Relaxed surfaces of CNb4As3 (P63/mmc)

Miller indices refer to the conventional cell with roughly a = 3.4 Å, c = 25.7 Å. A slab's termination, or an adsorbate's site, needn't be the most stable one. Unless it was free, the lattice is the bulk crystal's, which may come from another functional.

A (10-10) slab (24 As, 8 C and 32 Nb atoms), relaxed in r2SCAN with the first 32 atoms held:
64
Lattice="3.395 0 0 0 25.5872 0 0 0 27.5206" pbc="T T F"
As 1.697 2.955 11.31
As 1.697 6.397 11.31
As 1.697 9.838 11.31
Nb 1.697 13.891 11.31
Nb 1.697 17.443 11.31
Nb 1.697 20.938 11.31
Nb 1.697 24.49 11.31
C 0 0 12.29
C 0 12.794 12.29
Nb 1.697 1.097 13.27
Nb 1.697 4.649 13.27
Nb 1.697 8.144 13.27
Nb 1.697 11.696 13.27
As 1.697 15.749 13.27
As 1.697 19.19 13.27
As 1.697 22.632 13.27
As 0 2.955 14.25
As 0 6.397 14.25
As 0 9.838 14.25
Nb 0 13.891 14.25
Nb 0 17.443 14.25
Nb 0 20.938 14.25
Nb 0 24.49 14.25
C 1.697 0 15.23
C 1.697 12.794 15.23
Nb 0 1.097 16.21
Nb 0 4.649 16.21
Nb 0 8.144 16.21
Nb 0 11.696 16.21
As 0 15.749 16.21
As 0 19.19 16.21
As 0 22.632 16.21
As 1.697 15.622 7.295
As 1.697 19.19 7.308
As 1.697 22.759 7.295
Nb 0 17.42 8.31
Nb 0 20.961 8.31
Nb 0 13.966 8.596
Nb 0 24.415 8.596
C 1.697 0.04 9.34
C 1.697 12.753 9.34
As 0 15.762 10.326
As 0 19.19 10.275
As 0 22.618 10.326
Nb 0 1.037 10.41
Nb 0 11.757 10.41
Nb 0 4.692 10.513
Nb 0 8.102 10.513
Nb 1.697 17.486 17.008
Nb 1.697 20.895 17.008
Nb 1.697 13.831 17.111
Nb 1.697 24.55 17.111
As 1.697 2.969 17.194
As 1.697 6.397 17.245
As 1.697 9.825 17.194
C 0 12.834 18.181
C 0 25.547 18.181
Nb 1.697 1.172 18.924
Nb 1.697 11.621 18.924
Nb 1.697 4.627 19.21
Nb 1.697 8.167 19.21
As 0 2.829 20.225
As 0 6.397 20.212
As 0 9.965 20.225

A (10-12) slab (24 As, 8 C and 32 Nb atoms), relaxed in r2SCAN:
64
Lattice="3.395 0 0 0 26.2542 0 0 0 25.8731" pbc="T T F"
As 1.697 15.16 7.42
Nb 1.697 24.036 7.822
Nb 0 3.302 7.885
As 1.697 1.387 8.008
As 1.697 18.474 8.209
Nb 0 13.299 8.36
As 1.697 5.077 8.537
C 0 24.828 8.736
Nb 0 6.965 8.752
C 1.697 11.983 8.787
As 1.697 21.751 8.798
Nb 0 16.577 8.86
Nb 0 10.736 9.518
As 1.697 8.686 9.603
Nb 0 19.88 9.589
Nb 1.697 25.685 9.925
Nb 1.697 2.898 10.272
Nb 0 23.298 10.393
As 0 14.586 10.511
Nb 1.697 12.57 11.018
As 0 1.102 11.087
Nb 1.697 6.428 11.063
As 0 17.825 11.189
C 0 11.202 11.587
C 1.697 24.212 11.573
As 0 4.444 11.655
Nb 1.697 15.971 11.881
As 0 21.115 11.863
Nb 1.697 9.856 12.184
As 0 7.817 12.52
Nb 1.697 19.283 12.535
Nb 0 25.154 12.688
Nb 1.697 22.745 13.186
Nb 0 2.361 13.338
As 1.697 13.828 13.353
Nb 0 11.789 13.689
As 1.697 0.529 14.01
Nb 0 5.674 13.992
As 1.697 17.201 14.218
C 1.697 10.443 14.286
C 0 23.687 14.3
As 1.697 3.82 14.684
Nb 0 15.216 14.81
As 1.697 20.543 14.786
Nb 0 9.074 14.855
As 1.697 7.059 15.362
Nb 1.697 24.6 15.48
Nb 0 18.746 15.601
Nb 0 22.214 15.948
Nb 1.697 1.764 16.284
As 0 12.958 16.27
Nb 1.697 10.908 16.355
Nb 1.697 5.068 17.013
C 0 9.662 17.086
Nb 1.697 14.68 17.121
C 1.697 23.071 17.137
As 0 26.148 17.075
As 0 16.568 17.336
Nb 1.697 8.346 17.513
As 0 3.171 17.665
As 0 20.258 17.866
Nb 1.697 18.342 17.988
Nb 0 23.863 18.051
As 0 6.484 18.453

A (10-11) slab (24 As, 8 C and 32 Nb atoms), relaxed in r2SCAN with the first 27 atoms held:
64
Lattice="3.395 0 0 1.6975 25.7556 0 0 0 27.7121" pbc="T T F"
As 3.395 8.879 11.559
As 1.697 18.282 11.653
Nb 3.395 12.905 12.022
As 1.697 21.701 12.046
Nb 3.395 16.434 12.427
Nb 1.697 25.727 12.509
Nb 3.395 19.906 12.826
Nb 3.395 3.5 12.914
C 1.697 11.703 12.87
Nb 3.395 23.435 13.232
Nb 3.395 6.972 13.313
As 1.697 1.705 13.694
Nb 3.395 10.501 13.719
As 1.697 5.124 14.087
As 3.395 14.527 14.181
C 1.697 24.413 14.331
As 1.697 8.543 14.48
As 3.395 17.946 14.574
Nb 1.697 12.57 14.943
As 3.395 21.365 14.967
Nb 1.697 16.098 15.348
Nb 3.395 25.391 15.43
Nb 1.697 19.571 15.747
Nb 1.697 3.164 15.835
C 3.395 11.367 15.791
Nb 1.697 6.637 16.234
Nb 1.697 23.099 16.153
Nb 3.395 24.171 7.774
As 3.395 15.093 8.245
C 1.697 25.142 8.515
As 3.395 18.6 8.669
As 3.395 21.987 8.949
Nb 1.697 13.281 9.343
Nb 1.697 16.728 9.476
Nb 1.697 0.213 9.742
C 3.395 11.995 9.933
Nb 1.697 20.178 9.891
Nb 1.697 3.91 10.148
Nb 1.697 23.687 10.352
Nb 1.697 7.238 10.557
As 3.395 2.061 10.65
Nb 1.697 10.885 10.886
As 3.395 5.466 11.198
As 1.697 14.866 11.271
C 3.395 24.717 11.449
As 3.395 1.387 16.621
Nb 1.697 10.1 16.573
As 3.395 4.778 17.06
As 1.697 14.085 17.203
C 3.395 24.086 17.247
As 3.395 8.167 17.396
As 1.697 17.645 17.635
Nb 3.395 12.108 17.778
Nb 3.395 15.809 17.909
As 1.697 21.188 17.963
Nb 1.697 25.172 18.152
Nb 3.395 19.36 18.349
C 1.697 10.985 18.704
Nb 3.395 2.789 18.813
Nb 3.395 6.289 19.218
Nb 3.395 9.725 19.326
As 1.697 0.905 19.627
As 1.697 4.43 20.014
As 1.697 7.949 20.444

A (10-17) slab (30 As, 10 C and 40 Nb atoms), relaxed in r2SCAN with the first 28 atoms held:
80
Lattice="3.395 0 0 1.6975 32.8372 0 0 0 25.4144" pbc="T T F"
Nb 3.395 19.734 10.686
As 3.395 1.074 10.77
C 3.395 13.654 10.826
Nb 1.697 15.124 10.751
Nb 1.697 12.185 10.902
As 3.395 26.235 10.883
Nb 3.395 7.575 10.967
As 1.697 21.71 11.017
Nb 1.697 3.008 11.068
Nb 1.697 31.235 11.132
As 3.395 17.186 11.151
C 1.697 29.152 11.972
As 1.697 8.28 12.793
Nb 1.697 27.068 12.812
As 3.395 3.756 12.927
Nb 3.395 22.458 12.876
Nb 3.395 13.281 13.042
Nb 1.697 17.891 12.977
C 1.697 11.812 13.117
As 3.395 32.069 13.061
Nb 3.395 10.342 13.193
As 1.697 24.392 13.174
Nb 1.697 5.732 13.258
As 3.395 19.867 13.308
Nb 3.395 1.166 13.359
As 1.697 15.343 13.442
Nb 3.395 29.393 13.423
C 3.395 27.309 14.263
C 1.697 32.56 7.734
As 1.697 11.928 8.115
As 3.395 7.452 8.251
As 1.697 28.024 8.292
As 1.697 2.959 8.352
Nb 3.395 26.103 8.441
Nb 1.697 30.663 8.414
C 1.697 15.426 8.494
As 3.395 23.525 8.496
As 1.697 18.99 8.62
Nb 1.697 21.546 8.562
Nb 3.395 13.942 8.709
Nb 3.395 16.811 8.681
Nb 1.697 0.221 8.801
Nb 1.697 9.347 8.812
Nb 3.395 4.82 8.894
C 3.395 30.951 9.676
As 3.395 10.133 10.525
Nb 1.697 24.293 10.517
Nb 3.395 28.88 10.511
As 1.697 5.59 10.656
Nb 3.395 25.218 15.035
As 3.395 6.45 15.078
As 1.697 1.938 15.194
Nb 1.697 20.595 15.215
Nb 3.395 16.046 15.31
As 1.697 30.253 15.307
Nb 1.697 8.523 15.409
C 3.395 10.017 15.381
Nb 1.697 11.48 15.36
As 3.395 22.565 15.499
As 1.697 18.032 15.612
Nb 3.395 3.906 15.653
As 3.395 13.507 15.724
Nb 1.697 27.585 15.72
Nb 3.395 32.183 15.72
C 1.697 25.546 16.463
Nb 1.697 23.502 17.266
Nb 1.697 14.295 17.442
Nb 3.395 18.857 17.364
Nb 3.395 6.837 17.539
Nb 3.395 9.707 17.484
As 3.395 0.069 17.739
Nb 1.697 2.072 17.653
As 1.697 4.647 17.681
C 1.697 8.212 17.687
Nb 3.395 25.712 17.79
Nb 1.697 30.296 17.755
As 1.697 20.757 17.899
As 3.395 28.357 17.894
As 3.395 16.197 18.007
As 1.697 11.694 18.118

A (10-13) slab (24 As, 8 C and 32 Nb atoms), relaxed in r2SCAN with the first 26 atoms held:
64
Lattice="3.395 0 0 1.6975 27.0648 0 0 0 26.6828" pbc="T T F"
Nb 1.697 0.243 11.116
As 1.697 19.161 11.417
C 3.395 22.274 11.454
As 1.697 25.387 11.49
Nb 3.395 17.24 11.792
As 3.395 11.695 11.954
Nb 1.697 3.548 12.255
Nb 1.697 9.619 12.275
As 3.395 1.576 12.612
Nb 1.697 22.992 12.738
C 3.395 8.262 12.844
Nb 3.395 20.598 12.949
As 3.395 14.949 13.075
Nb 1.697 6.905 13.413
Nb 1.697 12.977 13.432
As 3.395 4.83 13.734
Nb 1.697 26.35 13.895
As 3.395 18.202 14.197
C 1.697 21.316 14.233
As 3.395 24.429 14.27
Nb 1.697 16.282 14.571
As 1.697 10.737 14.733
Nb 3.395 2.589 15.035
Nb 3.395 8.661 15.054
As 1.697 0.618 15.392
Nb 3.395 22.034 15.518
Nb 3.395 22.456 7.765
As 3.395 20.015 8.392
As 3.395 26.152 8.587
Nb 3.395 0.956 8.654
C 1.697 23.192 8.742
As 1.697 12.609 9.042
Nb 1.697 18.235 9.142
As 1.697 2.52 9.657
Nb 3.395 10.589 9.725
Nb 3.395 4.361 9.817
C 1.697 9.23 10.013
Nb 3.395 23.913 10.03
As 1.697 15.91 10.148
Nb 1.697 21.496 10.219
Nb 3.395 13.904 10.611
Nb 3.395 7.946 10.718
As 1.697 5.894 10.872
C 1.697 7.3 15.586
Nb 1.697 19.626 15.657
As 1.697 14.004 15.834
Nb 3.395 5.908 16.107
Nb 3.395 12.021 16.347
As 1.697 3.851 16.487
Nb 3.395 25.417 16.701
C 3.395 20.297 16.968
As 1.697 17.281 17.097
Nb 3.395 15.377 17.19
As 1.697 23.427 17.251
Nb 1.697 7.612 17.696
As 3.395 9.686 17.689
Nb 1.697 1.64 17.845
Nb 1.697 21.035 17.948
As 1.697 26.704 18.226
C 3.395 6.32 18.376
Nb 1.697 4.963 18.706
Nb 1.697 11.341 18.683
As 3.395 13.275 18.77
As 3.395 2.968 19.402

A (20-21) slab (48 As, 16 C and 64 Nb atoms), relaxed in r2SCAN with the first 57 atoms held:
128
Lattice="3.395 0 0 1.6975 51.2588 0 0 0 28.6283" pbc="T T F"
Nb 1.697 24.168 11.805
As 3.395 41.043 11.793
As 1.697 28.214 12.038
As 3.395 44.479 11.99
C 3.395 12.435 12.113
As 1.697 31.65 12.235
As 3.395 47.915 12.188
Nb 1.697 0.702 12.42
As 1.697 35.086 12.432
Nb 1.697 4.248 12.624
Nb 1.697 39.132 12.665
Nb 1.697 7.738 12.824
C 3.395 25.208 12.846
Nb 1.697 42.678 12.869
Nb 1.697 11.283 13.028
Nb 1.697 46.168 13.069
As 1.697 15.329 13.261
Nb 1.697 49.713 13.273
As 3.395 2.501 13.505
As 1.697 18.765 13.458
C 3.395 37.98 13.58
As 3.395 5.937 13.703
As 1.697 22.201 13.655
As 3.395 9.372 13.9
Nb 1.697 26.247 13.888
Nb 3.395 13.418 14.132
Nb 1.697 29.793 14.092
Nb 3.395 16.964 14.336
Nb 1.697 33.283 14.292
C 3.395 50.753 14.314
Nb 3.395 20.454 14.537
Nb 1.697 36.829 14.496
Nb 3.395 24 14.74
As 1.697 40.875 14.728
As 1.697 44.31 14.926
C 1.697 12.267 15.048
As 3.395 28.046 14.973
As 1.697 47.746 15.123
As 3.395 31.482 15.17
Nb 3.395 0.533 15.356
As 3.395 34.917 15.368
Nb 3.395 4.079 15.559
Nb 3.395 38.963 15.6
Nb 3.395 7.569 15.76
C 1.697 25.039 15.782
Nb 3.395 42.509 15.804
Nb 3.395 11.115 15.963
Nb 3.395 45.999 16.004
As 3.395 15.161 16.196
Nb 3.395 49.545 16.208
As 1.697 2.332 16.441
As 3.395 18.597 16.393
C 1.697 37.812 16.516
As 1.697 5.768 16.638
As 3.395 22.032 16.591
As 1.697 9.204 16.835
Nb 3.395 26.079 16.823
As 1.697 15.597 7.27
As 1.697 19.136 7.486
As 1.697 22.691 7.685
Nb 1.697 50.105 7.764
Nb 3.395 17.323 8.392
C 3.395 51.114 8.447
Nb 3.395 13.897 8.501
Nb 3.395 20.844 8.592
As 1.697 41.099 8.765
As 1.697 44.622 8.99
Nb 3.395 24.259 9.093
As 1.697 48.006 9.079
C 1.697 12.672 9.185
Nb 3.395 0.741 9.637
C 1.697 25.423 9.905
Nb 3.395 42.802 9.902
Nb 3.395 4.402 10.007
Nb 3.395 39.351 9.963
Nb 3.395 46.265 10.124
Nb 3.395 7.902 10.227
Nb 3.395 11.598 10.17
As 3.395 15.567 10.341
As 3.395 18.964 10.444
Nb 3.395 49.783 10.377
As 1.697 2.593 10.471
As 1.697 6.116 10.625
C 1.697 38.103 10.63
As 3.395 22.358 10.714
As 1.697 9.654 10.857
Nb 3.395 26.353 11.032
Nb 1.697 13.67 11.262
Nb 3.395 29.995 11.34
Nb 1.697 17.192 11.396
C 1.697 50.875 11.421
Nb 3.395 33.398 11.533
Nb 1.697 20.611 11.588
Nb 3.395 37.051 11.646
Nb 1.697 13.194 16.985
Nb 3.395 29.636 17.04
Nb 1.697 16.849 17.092
Nb 3.395 33.057 17.233
C 1.697 50.593 17.247
Nb 1.697 20.252 17.288
Nb 3.395 36.579 17.367
Nb 1.697 23.894 17.597
As 3.395 40.599 17.773
As 1.697 27.889 17.915
C 3.395 12.139 17.997
As 3.395 44.184 18
Nb 1.697 0.469 18.091
As 3.395 47.74 18.124
As 1.697 31.284 18.184
As 1.697 34.681 18.287
Nb 1.697 42.365 18.372
Nb 1.697 3.891 18.531
Nb 1.697 38.654 18.457
Nb 1.697 45.937 18.614
Nb 1.697 7.413 18.733
Nb 1.697 10.885 18.672
C 3.395 24.824 18.723
C 3.395 37.58 19.443
As 3.395 2.055 19.465
Nb 1.697 25.989 19.535
As 3.395 5.597 19.625
As 3.395 9.146 19.863
Nb 1.697 29.403 20.036
Nb 1.697 36.353 20.127
Nb 1.697 32.925 20.236
As 3.395 27.556 20.942
As 3.395 31.112 21.141
As 3.395 34.652 21.356

A (20-27) slab (48 As, 16 C and 64 Nb atoms), relaxed in r2SCAN with the first 61 atoms held:
128
Lattice="3.395 0 0 1.6975 55.1579 0 0 0 27.1535" pbc="T T F"
Nb 1.697 2.802 11.293
As 3.395 42.275 11.323
As 3.395 10.955 11.403
C 3.395 21.545 11.437
Nb 3.395 26.59 11.353
Nb 1.697 50.325 11.391
Nb 3.395 16.5 11.52
As 3.395 32.136 11.47
Nb 3.395 47.923 11.482
As 3.395 0.815 11.55
Nb 1.697 8.865 11.619
As 1.697 24.653 11.63
Nb 1.697 40.288 11.58
C 3.395 7.481 12.118
Nb 1.697 6.098 12.618
As 3.395 45.468 12.607
As 3.395 14.148 12.687
Nb 3.395 29.833 12.657
Nb 1.697 53.62 12.717
As 3.395 4.008 12.834
Nb 3.395 19.796 12.846
Nb 1.697 22.198 12.755
As 1.697 37.985 12.767
C 1.697 48.576 12.8
Nb 1.697 12.16 12.944
As 1.697 27.846 12.914
Nb 1.697 43.531 12.884
Nb 3.395 35.896 12.983
As 3.395 51.683 12.994
C 1.697 34.512 13.482
Nb 3.395 1.705 14.021
As 3.395 17.341 13.971
Nb 3.395 33.128 13.982
As 1.697 9.858 14.13
Nb 1.697 25.493 14.081
As 1.697 41.178 14.051
Nb 3.395 49.228 14.119
Nb 1.697 15.403 14.248
C 1.697 20.448 14.164
As 1.697 31.039 14.198
Nb 1.697 46.826 14.21
Nb 3.395 7.768 14.346
Nb 3.395 39.191 14.308
As 3.395 54.876 14.278
As 3.395 23.556 14.358
C 1.697 6.384 14.846
Nb 3.395 5.001 15.346
As 1.697 44.371 15.335
As 1.697 13.051 15.415
Nb 1.697 28.736 15.385
Nb 3.395 52.523 15.444
Nb 3.395 21.101 15.483
As 3.395 36.888 15.494
C 3.395 47.479 15.528
As 1.697 2.911 15.562
Nb 1.697 18.699 15.573
As 3.395 26.749 15.642
Nb 3.395 42.434 15.612
Nb 3.395 11.063 15.672
Nb 1.697 34.799 15.71
As 1.697 50.586 15.722
Nb 3.395 21.912 7.764
As 3.395 19.445 8.278
As 1.697 12.003 8.547
As 1.697 1.705 8.762
C 1.697 22.597 8.778
As 3.395 25.574 8.773
Nb 3.395 3.616 8.874
Nb 1.697 27.437 8.916
Nb 1.697 17.638 8.955
Nb 3.395 9.945 9.126
Nb 1.697 48.933 9.091
C 1.697 8.572 9.344
As 1.697 46.461 9.634
As 1.697 15.254 9.813
As 3.395 39.037 9.937
As 1.697 5.173 9.978
Nb 3.395 7.255 9.986
As 3.395 28.938 10.045
Nb 3.395 23.254 10.098
C 3.395 49.687 10.07
As 1.697 52.736 10.137
Nb 3.395 13.227 10.17
Nb 1.697 20.827 10.17
Nb 1.697 30.794 10.187
Nb 3.395 54.638 10.163
Nb 3.395 44.636 10.305
Nb 1.697 36.976 10.493
C 3.395 35.581 10.715
As 1.697 18.441 11.287
Nb 1.697 34.265 11.351
C 3.395 33.417 16.176
Nb 1.697 31.999 16.623
Nb 1.697 0.638 16.797
Nb 3.395 14.384 16.804
As 1.697 16.284 16.83
Nb 3.395 24.43 16.834
As 3.395 40.099 16.76
Nb 1.697 48.179 16.807
C 3.395 19.312 16.892
As 3.395 29.924 16.898
Nb 3.395 45.739 16.866
Nb 1.697 6.611 16.979
As 3.395 8.693 16.986
Nb 1.697 38.092 17.169
As 1.697 53.765 17.161
As 1.697 22.429 17.276
C 3.395 5.294 17.621
Nb 1.697 3.921 17.839
Nb 1.697 20.026 17.896
Nb 1.697 51.385 18.043
Nb 1.697 10.25 18.09
Nb 3.395 27.649 18.144
As 3.395 12.16 18.204
Nb 1.697 41.409 18.177
As 3.395 43.318 18.181
C 1.697 46.385 18.192
Nb 3.395 33.621 18.299
As 3.395 1.863 18.418
As 1.697 25.634 18.428
As 1.697 35.694 18.395
As 3.395 49.564 18.7
C 1.697 32.296 18.91
Nb 3.395 30.924 19.17
Nb 3.395 47.089 19.2
Nb 3.395 37.296 19.469
As 1.697 39.225 19.648
As 1.697 28.898 19.766

A (20-23) slab (48 As, 16 C and 64 Nb atoms), relaxed in r2SCAN with the first 55 atoms held:
128
Lattice="3.395 0 0 1.6975 51.929 0 0 0 28.2272" pbc="T T F"
Nb 3.395 2.917 11.746
Nb 3.395 49.016 11.736
As 1.697 21.138 11.903
Nb 3.395 15.858 11.988
As 1.697 34.078 12.145
C 1.697 11.109 12.164
As 3.395 40.07 12.183
Nb 3.395 6.361 12.34
As 1.697 1.081 12.424
Nb 3.395 19.302 12.582
Nb 1.697 25.132 12.592
Nb 1.697 38.072 12.833
As 3.395 43.461 12.768
Nb 3.395 9.862 12.943
C 1.697 49.931 12.888
As 1.697 4.473 13.009
Nb 3.395 22.802 13.185
Nb 1.697 28.632 13.195
Nb 1.697 41.572 13.437
As 3.395 46.853 13.352
As 1.697 7.864 13.594
As 3.395 13.855 13.632
C 3.395 36.824 13.613
Nb 1.697 32.076 13.789
As 3.395 26.796 13.873
Nb 1.697 45.017 14.03
Nb 3.395 50.846 14.041
As 3.395 17.247 14.216
Nb 1.697 11.858 14.282
C 1.697 23.717 14.337
Nb 1.697 35.576 14.392
As 3.395 30.188 14.458
Nb 1.697 2.418 14.644
Nb 1.697 48.517 14.634
As 3.395 20.638 14.801
Nb 1.697 15.358 14.885
As 3.395 33.579 15.042
C 3.395 10.61 15.061
As 1.697 39.57 15.08
Nb 1.697 5.862 15.238
As 3.395 0.582 15.322
Nb 1.697 18.803 15.479
Nb 3.395 24.632 15.489
Nb 3.395 37.573 15.731
As 1.697 42.962 15.665
Nb 1.697 9.362 15.841
C 3.395 49.432 15.786
As 3.395 3.973 15.906
Nb 1.697 22.303 16.082
Nb 3.395 28.132 16.093
As 1.697 46.353 16.25
Nb 3.395 41.073 16.334
As 3.395 7.365 16.491
As 1.697 13.356 16.529
C 1.697 36.325 16.51
As 3.395 14.78 7.719
Nb 3.395 23.848 7.777
As 3.395 18.245 8.346
C 1.697 24.776 8.572
Nb 1.697 12.933 8.736
As 3.395 21.6 8.827
Nb 1.697 16.334 9.045
Nb 1.697 3.249 9.182
As 1.697 40.473 9.185
Nb 1.697 49.597 9.178
C 3.395 11.643 9.276
As 3.395 1.398 9.431
Nb 1.697 19.745 9.666
Nb 1.697 6.789 9.801
Nb 3.395 25.53 9.844
As 1.697 43.96 9.812
As 3.395 4.941 9.955
C 3.395 50.471 10.03
Nb 1.697 10.473 10.143
Nb 3.395 38.596 10.173
As 1.697 47.35 10.246
Nb 1.697 23.219 10.325
Nb 3.395 29.196 10.457
Nb 3.395 42.038 10.503
As 3.395 8.469 10.606
C 1.697 37.281 10.694
As 1.697 14.382 10.752
As 1.697 27.323 10.856
Nb 3.395 32.498 11.052
Nb 3.395 45.476 11.111
Nb 1.697 51.349 11.218
As 1.697 17.731 11.296
Nb 3.395 12.412 11.455
C 3.395 24.184 11.477
As 1.697 30.692 11.591
Nb 3.395 36.12 11.585
Nb 3.395 31.518 16.684
As 1.697 26.312 16.779
Nb 1.697 50.412 16.885
Nb 3.395 11.31 17.089
Nb 3.395 44.565 17.058
As 1.697 16.767 17.207
C 3.395 23.223 17.23
Nb 3.395 35.006 17.216
As 1.697 29.647 17.42
Nb 3.395 48.035 17.439
Nb 3.395 14.924 17.537
Nb 3.395 1.973 17.564
As 1.697 20.274 17.781
As 1.697 33.014 17.915
C 1.697 10.155 17.98
Nb 3.395 18.43 18.092
As 3.395 38.955 18.074
Nb 3.395 5.4 18.171
Nb 1.697 24.254 18.195
As 1.697 0.11 18.414
Nb 3.395 8.837 18.502
Nb 1.697 36.945 18.535
C 1.697 48.942 18.598
Nb 1.697 40.661 18.842
As 3.395 42.503 18.82
As 1.697 3.482 18.867
Nb 1.697 27.572 19.056
As 3.395 46.123 19.326
C 3.395 35.765 19.392
As 1.697 6.964 19.49
Nb 1.697 44.239 19.494
Nb 3.395 49.79 19.473
Nb 1.697 31.045 19.647
As 3.395 25.647 19.759
Nb 1.697 34.468 19.93
As 3.395 29.147 20.346
As 3.395 32.638 20.958

A (11-22) slab (42 As, 14 C and 56 Nb atoms), relaxed in r2SCAN:
112
Lattice="5.8803 0 0 0 25.8114 0 0 0 26.5592" pbc="T T F"
As 1.949 15.473 7.435
As 1.023 2.321 7.53
As 1.141 6.061 7.773
C 5.613 12.719 7.77
As 1.826 19.099 7.811
Nb 3.909 13.773 7.925
Nb 4.949 0.736 8.008
Nb 5.313 4.248 8.333
Nb 3.577 17.265 8.258
As 1.021 9.685 8.417
As 1.958 22.71 8.434
Nb 5.288 7.744 8.68
Nb 3.558 20.728 8.762
C 2.962 12.451 9.119
Nb 1.032 13.566 9.138
Nb 4.958 11.345 9.154
C 5.86 25.29 9.24
Nb 3.863 24.24 9.307
Nb 1.835 0.639 9.408
As 4.979 15.438 9.447
As 3.836 2.435 9.454
Nb 1.109 17.082 9.533
Nb 1.842 4.106 9.577
As 3.862 5.853 9.759
As 4.981 18.823 9.788
Nb 1.845 7.574 9.987
Nb 1.103 20.571 10.028
As 3.843 9.224 10.218
As 4.973 22.186 10.336
Nb 2.005 11.15 10.529
Nb 0.931 24.055 10.69
C 0.056 12.242 10.759
C 2.893 25.139 10.936
Nb 3.948 13.369 10.993
Nb 4.864 0.467 11.067
As 1.989 15.204 11.122
As 0.965 2.265 11.217
Nb 4.878 3.94 11.339
Nb 3.942 16.891 11.323
As 0.978 5.641 11.547
As 1.962 18.589 11.541
Nb 4.881 7.358 11.721
Nb 3.942 20.297 11.782
As 0.961 9.037 11.95
As 1.98 21.961 12.059
Nb 4.886 10.89 12.239
C 2.93 12.003 12.412
Nb 3.936 23.801 12.38
Nb 0.987 13.131 12.518
C 0.012 24.923 12.549
Nb 1.962 0.227 12.674
As 4.918 15.001 12.825
As 3.914 2.093 12.912
Nb 1.015 16.652 13.041
Nb 1.935 3.739 13.096
As 3.91 5.448 13.28
As 4.92 18.354 13.28
Nb 1.935 7.157 13.463
Nb 1.015 20.056 13.518
As 3.914 8.804 13.647
As 4.918 21.707 13.734
Nb 1.962 10.67 13.885
C 0.012 11.785 14.01
Nb 0.987 23.577 14.042
C 2.93 24.705 14.147
Nb 3.936 12.907 14.179
Nb 4.886 0.006 14.321
As 1.98 14.747 14.5
As 0.961 1.859 14.609
Nb 4.881 3.538 14.838
Nb 3.942 16.41 14.778
As 0.978 5.256 15.012
As 1.962 18.118 15.018
Nb 4.878 6.956 15.22
Nb 3.942 19.817 15.237
As 0.965 8.631 15.343
As 1.989 21.503 15.437
Nb 4.864 10.429 15.492
C 2.893 11.568 15.623
Nb 3.948 23.338 15.567
C 0.056 24.465 15.8
Nb 0.931 12.652 15.87
Nb 2.005 25.558 16.031
As 4.973 14.522 16.223
As 3.843 1.672 16.341
Nb 1.103 16.136 16.531
Nb 1.845 3.322 16.572
As 3.862 5.043 16.8
As 4.981 17.885 16.771
Nb 1.842 6.791 16.982
Nb 1.109 19.626 17.027
As 3.836 8.461 17.105
As 4.979 21.269 17.112
Nb 1.835 10.257 17.151
C 5.86 11.418 17.319
Nb 3.863 12.468 17.252
Nb 1.032 23.142 17.421
C 2.962 24.257 17.44
Nb 4.958 25.363 17.405
Nb 3.558 15.979 17.797
Nb 5.288 3.153 17.879
As 1.021 1.212 18.142
As 1.958 13.997 18.125
Nb 5.313 6.648 18.227
Nb 3.577 19.442 18.301
Nb 4.949 10.16 18.552
Nb 3.909 22.935 18.634
As 1.826 17.609 18.748
As 1.141 4.835 18.786
C 5.613 23.989 18.79
As 1.023 8.576 19.03
As 1.949 21.235 19.125
